Relaxed structures from a DFT study of the etch step (*Si)SiHCl2 + HF(g) + H2O(g) → *SiH + H2O(g) + SiHCl2F(g) (HF breaking the last Si-Si back bond, with H2O as the proton's relay) on Si(111), with one H on each top Si atom

They can include metastable forms, forms that only their symmetry keeps from distorting, and reference structures, such as a clean host or a free molecule. Many lattices were held, and may come from another functional. Learned potentials proposed many of the starting structures, and made any amorphous part.

A slab (2 Cl, 1 F, 21 H, 1 O and 55 Si atoms), relaxed in r2SCAN+rVV10 with the first 27 atoms held:
80
Lattice="11.531 0 0 -5.7655 9.9861 0 0 0 27.5" pbc="T T F"
H 1.922 1.11 6
H 5.765 1.11 6
H 9.609 1.11 6
H 0 4.438 6
H 3.844 4.438 6
H 7.687 4.438 6
H -1.922 7.767 6
H 1.922 7.767 6
H 5.766 7.767 6
Si 1.922 1.11 7.496
Si 5.765 1.11 7.496
Si 9.609 1.11 7.496
Si 0 4.438 7.496
Si 3.844 4.438 7.496
Si 7.687 4.438 7.496
Si -1.922 7.767 7.496
Si 1.922 7.767 7.496
Si 5.766 7.767 7.496
Si 0 0 8.28
Si 3.844 0 8.28
Si 7.687 0 8.28
Si -1.922 3.329 8.28
Si 1.922 3.329 8.28
Si 5.766 3.329 8.28
Si -3.844 6.657 8.28
Si 0 6.657 8.28
Si 3.844 6.657 8.28
Si 3.841 0.001 10.622
Si 7.688 0.002 10.627
Si 11.528 0 10.627
Si 1.923 3.33 10.63
Si 5.768 3.331 10.633
Si 9.608 3.327 10.629
Si 0.001 6.652 10.621
Si 3.846 6.657 10.631
Si 7.685 6.654 10.629
Si 0.001 2.219 11.414
Si 3.846 2.218 11.413
Si 7.688 2.219 11.423
Si -1.919 5.547 11.407
Si 1.924 5.549 11.415
Si 5.766 5.547 11.433
Si -3.844 8.876 11.404
Si -0.004 8.873 11.385
Si 3.843 8.876 11.416
Si -3.842 8.866 13.75
Si -0.008 8.873 13.72
Si -0.006 2.227 13.765
Si 3.856 2.218 13.766
Si 7.688 2.22 13.778
Si -1.919 5.549 13.753
Si 1.917 5.557 13.767
Si 5.778 5.552 13.795
Si 3.84 8.877 13.767
Si 1.923 1.104 14.493
Si 5.771 1.085 14.517
Si 9.611 1.107 14.532
Si 0 4.444 14.531
Si 3.842 4.442 14.528
Si 7.706 4.438 14.543
Si -1.915 7.766 14.514
Si 1.904 7.783 14.514
Si 5.767 7.78 14.536
H 5.767 1.01 16.005
H 1.941 1.078 15.996
H 9.62 1.101 16.027
H -0.001 4.451 16.026
H 7.753 4.458 16.033
H -1.903 7.776 16.009
H 1.846 7.83 16.001
H 5.798 7.817 16.028
Si 3.696 4.331 16.86
H 0.69 1.677 17.284
H 2.526 3.543 17.304
Cl 5.359 3.42 17.658
Cl 3.548 6.195 17.693
O 0.204 1.918 18.085
H 0.228 3.527 18.381
F 0.273 4.464 18.534
H 0.618 1.409 18.791

A slab (2 Cl, 1 F, 21 H, 1 O and 55 Si atoms), relaxed in r2SCAN+rVV10 with the first 27 atoms held:
80
Lattice="11.531 0 0 -5.7655 9.9861 0 0 0 27.5" pbc="T T F"
H 1.922 1.11 6
H 5.765 1.11 6
H 9.609 1.11 6
H 0 4.438 6
H 3.844 4.438 6
H 7.687 4.438 6
H -1.922 7.767 6
H 1.922 7.767 6
H 5.766 7.767 6
Si 1.922 1.11 7.496
Si 5.765 1.11 7.496
Si 9.609 1.11 7.496
Si 0 4.438 7.496
Si 3.844 4.438 7.496
Si 7.687 4.438 7.496
Si -1.922 7.767 7.496
Si 1.922 7.767 7.496
Si 5.766 7.767 7.496
Si 0 0 8.28
Si 3.844 0 8.28
Si 7.687 0 8.28
Si -1.922 3.329 8.28
Si 1.922 3.329 8.28
Si 5.766 3.329 8.28
Si -3.844 6.657 8.28
Si 0 6.657 8.28
Si 3.844 6.657 8.28
Si 0 0 10.627
Si 7.688 0.001 10.628
Si 1.923 3.327 10.627
Si 5.768 3.331 10.63
Si 9.608 3.328 10.629
Si -0.002 6.657 10.624
Si 3.847 6.658 10.629
Si 7.686 6.656 10.63
Si -1.92 9.984 10.625
Si 0.001 2.219 11.413
Si 3.847 2.216 11.407
Si 7.688 2.219 11.418
Si -1.922 5.547 11.413
Si 1.921 5.549 11.401
Si 5.766 5.548 11.426
Si -3.841 8.877 11.408
Si 0.002 8.874 11.41
Si 3.845 8.877 11.414
Si 1.919 5.548 13.745
Si -0.001 2.216 13.765
Si 3.847 2.213 13.754
Si 7.687 2.22 13.77
Si -1.923 5.546 13.763
Si 5.767 5.551 13.782
Si -3.84 8.874 13.755
Si 0.002 8.872 13.759
Si 3.847 8.876 13.764
Si 1.925 1.106 14.516
Si 5.767 1.102 14.522
Si 9.608 1.107 14.528
Si 0.003 4.438 14.519
Si 3.834 4.432 14.503
Si 7.691 4.438 14.536
Si -1.92 7.765 14.525
Si 1.926 7.763 14.52
Si 5.772 7.775 14.529
H 1.931 1.103 16.013
H 5.762 1.081 16.016
H 9.609 1.104 16.024
H 0.016 4.445 16.017
H 3.778 4.413 15.993
H 7.715 4.445 16.029
H -1.924 7.765 16.02
H 1.921 7.751 16.016
H 5.788 7.809 16.02
F 4.721 6.138 17.727
H 2.364 5.176 17.876
Cl 5.595 3.332 18.153
H 2.46 3.697 18.222
O 2.538 4.575 18.61
Si 5.459 5.249 18.813
Cl 7.344 6.003 18.941
H 4.804 5.336 20.113

A slab (2 Cl, 1 F, 21 H, 1 O and 55 Si atoms), relaxed in r2SCAN+rVV10 with the first 27 atoms held:
80
Lattice="11.531 0 0 -5.7655 9.9861 0 0 0 27.5" pbc="T T F"
H 1.922 1.11 6
H 5.765 1.11 6
H 9.609 1.11 6
H 0 4.438 6
H 3.844 4.438 6
H 7.687 4.438 6
H -1.922 7.767 6
H 1.922 7.767 6
H 5.766 7.767 6
Si 1.922 1.11 7.496
Si 5.765 1.11 7.496
Si 9.609 1.11 7.496
Si 0 4.438 7.496
Si 3.844 4.438 7.496
Si 7.687 4.438 7.496
Si -1.922 7.767 7.496
Si 1.922 7.767 7.496
Si 5.766 7.767 7.496
Si 0 0 8.28
Si 3.844 0 8.28
Si 7.687 0 8.28
Si -1.922 3.329 8.28
Si 1.922 3.329 8.28
Si 5.766 3.329 8.28
Si -3.844 6.657 8.28
Si 0 6.657 8.28
Si 3.844 6.657 8.28
Si 7.691 0.001 10.627
Si 1.923 3.326 10.631
Si 5.766 3.327 10.631
Si 9.607 3.328 10.624
Si -3.846 6.664 10.625
Si 0.005 6.657 10.621
Si 3.846 6.657 10.63
Si -5.761 9.983 10.629
Si -1.926 9.985 10.632
Si -0.003 2.218 11.408
Si 3.846 2.218 11.425
Si 7.688 2.218 11.419
Si 1.925 5.545 11.416
Si 5.769 5.547 11.414
Si -1.921 5.552 11.386
Si -3.843 8.875 11.435
Si 0.003 8.876 11.398
Si 3.847 8.876 11.414
Si -1.92 5.56 13.72
Si 0 8.864 13.74
Si -0.007 2.222 13.754
Si 3.839 2.204 13.786
Si 7.695 2.222 13.772
Si 1.912 5.549 13.77
Si 5.781 5.556 13.767
Si -3.842 8.873 13.795
Si 3.851 8.872 13.764
Si 1.902 1.111 14.533
Si 5.776 1.09 14.511
Si 9.613 1.104 14.528
Si -0.022 4.442 14.509
Si 3.85 4.439 14.511
Si 7.712 4.448 14.516
Si -1.91 7.76 14.527
Si 1.924 7.772 14.522
Si 5.765 7.767 14.551
H 5.798 1.037 16.009
H 1.875 1.138 16.019
H 9.618 1.107 16.023
H -0.085 4.465 15.998
H 7.779 4.48 16.004
H -1.855 7.723 16.016
H 5.736 7.75 16.041
H 1.907 7.778 16.017
Si 3.875 4.6 16.842
H 3.903 5.988 17.348
F -3.816 8.873 17.385
H 4.46 0.71 17.541
Cl 5.501 3.63 17.654
Cl 2.209 3.714 17.695
H -3.154 9.505 17.666
O 3.689 0.613 18.114
H 3.308 1.501 18.163

A slab (2 Cl, 1 F, 21 H, 1 O and 55 Si atoms), relaxed in r2SCAN+rVV10 with the first 27 atoms held:
80
Lattice="11.531 0 0 -5.7655 9.9861 0 0 0 27.5" pbc="T T F"
H 1.922 1.11 6
H 5.765 1.11 6
H 9.609 1.11 6
H 0 4.438 6
H 3.844 4.438 6
H 7.687 4.438 6
H -1.922 7.767 6
H 1.922 7.767 6
H 5.766 7.767 6
Si 1.922 1.11 7.496
Si 5.765 1.11 7.496
Si 9.609 1.11 7.496
Si 0 4.438 7.496
Si 3.844 4.438 7.496
Si 7.687 4.438 7.496
Si -1.922 7.767 7.496
Si 1.922 7.767 7.496
Si 5.766 7.767 7.496
Si 0 0 8.28
Si 3.844 0 8.28
Si 7.687 0 8.28
Si -1.922 3.329 8.28
Si 1.922 3.329 8.28
Si 5.766 3.329 8.28
Si -3.844 6.657 8.28
Si 0 6.657 8.28
Si 3.844 6.657 8.28
Si 3.841 0.001 10.621
Si 7.692 0.001 10.627
Si 11.529 0.001 10.627
Si -1.923 3.328 10.628
Si 1.923 3.328 10.63
Si 5.768 3.33 10.632
Si 0.002 6.649 10.622
Si 3.846 6.657 10.632
Si 7.685 6.655 10.63
Si -0.001 2.22 11.414
Si 3.848 2.218 11.413
Si 7.689 2.218 11.42
Si -1.921 5.547 11.412
Si 1.926 5.546 11.418
Si 5.765 5.547 11.432
Si -3.844 8.876 11.404
Si -0.001 8.871 11.38
Si 3.846 8.875 11.421
Si -3.846 8.88 13.748
Si 0.001 8.867 13.714
Si -0.001 2.219 13.764
Si 3.846 2.208 13.765
Si 7.697 2.218 13.772
Si -1.918 5.545 13.762
Si 1.919 5.55 13.772
Si 5.776 5.553 13.794
Si 3.846 8.877 13.775
Si 1.918 1.106 14.52
Si 5.776 1.085 14.496
Si 9.616 1.107 14.54
Si 0 4.435 14.534
Si 3.846 4.431 14.528
Si 7.701 4.436 14.543
Si -1.918 7.774 14.498
Si 1.911 7.777 14.517
Si 5.774 7.779 14.542
H 5.792 0.995 15.986
H 1.908 1.099 16.011
H 9.619 1.111 16.033
H -0.009 4.439 16.028
H 7.735 4.446 16.034
H -1.9 7.795 15.998
H 1.843 7.822 16.005
H 5.81 7.809 16.033
Si 3.667 4.331 16.858
H 2.464 3.61 17.323
H -1.884 9.676 17.397
Cl 5.29 3.331 17.674
Cl 3.653 6.206 17.683
H 4.417 1.045 17.896
O 3.797 0.334 18.109
H 2.318 0.958 18.334
F 1.472 1.388 18.415

A slab (2 Cl, 1 F, 21 H, 1 O and 55 Si atoms), relaxed in r2SCAN+rVV10 with the first 27 atoms held:
80
Lattice="11.531 0 0 -5.7655 9.9861 0 0 0 27.5" pbc="T T F"
H 1.922 1.11 6
H 5.765 1.11 6
H 9.609 1.11 6
H 0 4.438 6
H 3.844 4.438 6
H 7.687 4.438 6
H -1.922 7.767 6
H 1.922 7.767 6
H 5.766 7.767 6
Si 1.922 1.11 7.496
Si 5.765 1.11 7.496
Si 9.609 1.11 7.496
Si 0 4.438 7.496
Si 3.844 4.438 7.496
Si 7.687 4.438 7.496
Si -1.922 7.767 7.496
Si 1.922 7.767 7.496
Si 5.766 7.767 7.496
Si 0 0 8.28
Si 3.844 0 8.28
Si 7.687 0 8.28
Si -1.922 3.329 8.28
Si 1.922 3.329 8.28
Si 5.766 3.329 8.28
Si -3.844 6.657 8.28
Si 0 6.657 8.28
Si 3.844 6.657 8.28
Si 7.689 0.001 10.626
Si 1.922 3.329 10.631
Si 5.765 3.328 10.63
Si 9.608 3.328 10.626
Si -3.844 6.657 10.624
Si 0.002 6.656 10.63
Si 3.843 6.658 10.631
Si -5.763 9.985 10.627
Si -1.92 9.985 10.626
Si -0.001 2.218 11.413
Si 3.844 2.217 11.417
Si 7.688 2.219 11.415
Si -1.923 5.547 11.406
Si 1.924 5.545 11.426
Si 5.766 5.548 11.414
Si -3.839 8.874 11.405
Si 0.003 8.877 11.409
Si 3.844 8.878 11.411
Si -3.834 8.866 13.748
Si -0.003 2.217 13.762
Si 3.843 2.204 13.772
Si 7.689 2.22 13.766
Si -1.924 5.554 13.751
Si 1.907 5.555 13.786
Si 5.776 5.562 13.766
Si 0 8.873 13.755
Si 3.849 8.875 13.759
Si 1.912 1.091 14.513
Si 5.773 1.101 14.528
Si 9.61 1.106 14.525
Si -0.017 4.435 14.527
Si 3.847 4.44 14.508
Si 7.694 4.44 14.526
Si -1.915 7.765 14.528
Si 1.924 7.779 14.531
Si 5.776 7.782 14.525
H 1.883 1.05 16.001
H 5.779 1.089 16.022
H 9.612 1.104 16.02
H -0.056 4.448 16.019
H 7.702 4.446 16.021
H -1.9 7.755 16.019
H 1.914 7.787 16.024
H 5.799 7.817 16.008
Si 4.023 4.34 16.834
H 5.162 3.513 17.294
F -3.938 8.641 17.585
Cl 2.344 3.444 17.683
Cl 4.201 6.171 17.73
H -3.266 9.292 17.773
H 3.225 1.314 17.963
O 3.606 0.43 18.088
H 3.913 0.413 19.001

A slab (2 Cl, 1 F, 21 H, 1 O and 55 Si atoms), relaxed in r2SCAN+rVV10 with the first 27 atoms held:
80
Lattice="11.531 0 0 -5.7655 9.9861 0 0 0 27.5" pbc="T T F"
H 1.922 1.11 6
H 5.765 1.11 6
H 9.609 1.11 6
H 0 4.438 6
H 3.844 4.438 6
H 7.687 4.438 6
H -1.922 7.767 6
H 1.922 7.767 6
H 5.766 7.767 6
Si 1.922 1.11 7.496
Si 5.765 1.11 7.496
Si 9.609 1.11 7.496
Si 0 4.438 7.496
Si 3.844 4.438 7.496
Si 7.687 4.438 7.496
Si -1.922 7.767 7.496
Si 1.922 7.767 7.496
Si 5.766 7.767 7.496
Si 0 0 8.28
Si 3.844 0 8.28
Si 7.687 0 8.28
Si -1.922 3.329 8.28
Si 1.922 3.329 8.28
Si 5.766 3.329 8.28
Si -3.844 6.657 8.28
Si 0 6.657 8.28
Si 3.844 6.657 8.28
Si 3.837 0 10.626
Si 7.689 0 10.626
Si -1.92 3.328 10.619
Si 1.926 3.326 10.631
Si 5.764 3.328 10.632
Si 0.005 6.654 10.623
Si 3.848 6.655 10.632
Si 7.685 6.657 10.631
Si -5.763 9.984 10.627
Si -0.001 2.219 11.402
Si 3.846 2.214 11.428
Si 7.692 2.221 11.403
Si -1.919 5.546 11.395
Si 1.926 5.545 11.419
Si 5.766 5.544 11.433
Si -3.844 8.874 11.425
Si -0.005 8.875 11.392
Si 3.846 8.875 11.413
Si 0.005 2.216 13.745
Si 7.694 2.221 13.746
Si -1.916 5.549 13.734
Si -0.016 8.88 13.732
Si 3.843 2.202 13.788
Si 1.921 5.543 13.776
Si 5.779 5.549 13.795
Si -3.843 8.876 13.78
Si 3.85 8.878 13.765
Si 1.906 1.108 14.544
Si 5.788 1.101 14.516
Si 9.613 1.114 14.513
Si -0.008 4.431 14.516
Si 3.849 4.43 14.536
Si 7.714 4.434 14.523
Si -1.918 7.756 14.522
Si 1.907 7.781 14.488
Si 5.767 7.771 14.548
H 1.835 1.131 16.03
H 5.864 1.068 16
H 9.613 1.12 16.009
H -0.025 4.431 16.012
H 7.775 4.442 16.013
H -1.888 7.704 16.013
H 1.866 7.826 15.986
H 5.765 7.787 16.04
Si 3.711 4.283 16.869
F 3.778 0.142 17.243
H 0.511 8.354 17.244
H 2.591 3.433 17.322
H -1.224 9.63 17.532
Cl 5.434 3.505 17.672
Cl 3.428 6.135 17.727
O 0.071 8.801 17.98
H 0.75 9.366 18.366
